Relaxed point defects in MgZnO2 (Pna21)

Each is one defect in a periodic cell, named by the atoms that it adds and removes. Nearby atoms may have rearranged, and its site needn't be the most stable one. Unless it was free, the lattice is the bulk crystal's, which may come from another functional.

Zn in place of one O atom (Mg16O31Zn17, charge +4), relaxed in r2SCAN:
64
Lattice="-5.644 -6.4945 5.1538 5.644 -6.4945 5.1538 -5.644 6.4945 5.1538" pbc="T T T"
Zn -0.355 -0.866 2.538
O -0.313 -0.846 4.507
O -3.3 -5.699 4.571
O 2.306 -5.719 4.65
O -0.484 -4.073 4.562
O -3.358 0.711 4.611
O -3.357 -2.343 4.68
Mg -2.121 -0.798 5.005
Zn -5.286 1.041 4.96
Mg 0.552 -2.479 5.131
Zn -5.191 -5.703 5.155
Zn 0.449 -5.663 5.24
Zn -2.382 -4.066 5.161
Zn 3.289 -4.084 5.209
Zn -2.444 2.428 5.179
Mg -5.189 4.092 5.15
Zn -4.353 -0.911 6.023
O -2.616 -0.837 7.029
O -5.154 -5.664 7.136
O -2.389 -4.063 7.148
O 0.441 -2.465 7.091
O -5.176 0.686 7.109
O -2.451 2.383 7.128
O -5.165 3.98 7.104
O -2.38 -7.319 7.186
O 3.337 -7.279 7.244
O 0.434 -5.691 7.236
O 3.266 -4.1 7.201
O 0.457 -9.003 7.365
Zn -0.536 -7.279 7.641
Zn 2.5 -8.936 7.721
Mg -0.501 -4.05 7.668
Mg -6.11 2.42 7.748
Zn -3.305 -8.959 7.781
Mg -3.304 -5.691 7.76
Mg 2.294 -5.708 7.764
Zn -0.37 -0.861 7.773
Mg -6.291 -4.367 7.925
Mg -3.325 0.849 7.873
Zn -2.883 -2.474 8.012
Zn -6.4 -0.506 8.024
Mg 0.415 -9.115 9.407
O -0.563 -10.704 9.581
O -0.577 -3.925 9.638
O -3.222 -8.943 9.749
O -3.195 -5.721 9.721
O -8.975 -2.444 9.721
O -0.542 -0.831 9.704
O -6.119 -4.072 9.82
O -3.339 -2.405 9.845
O -0.31 -7.382 9.935
O -6.146 -0.86 9.858
Zn -5.063 -5.728 10.297
Mg -2.288 -7.349 10.358
Zn -2.396 -4.089 10.392
Mg -8.073 -0.842 10.378
Mg -2.349 -0.779 10.426
Mg -5.192 -2.465 10.463
O -2.39 -7.312 12.325
O -5.197 -5.757 12.253
O -2.347 -4.114 12.364
Mg -6.25 -4.237 12.744
Zn -3.33 -8.962 12.906
Mg -3.372 -5.695 12.916
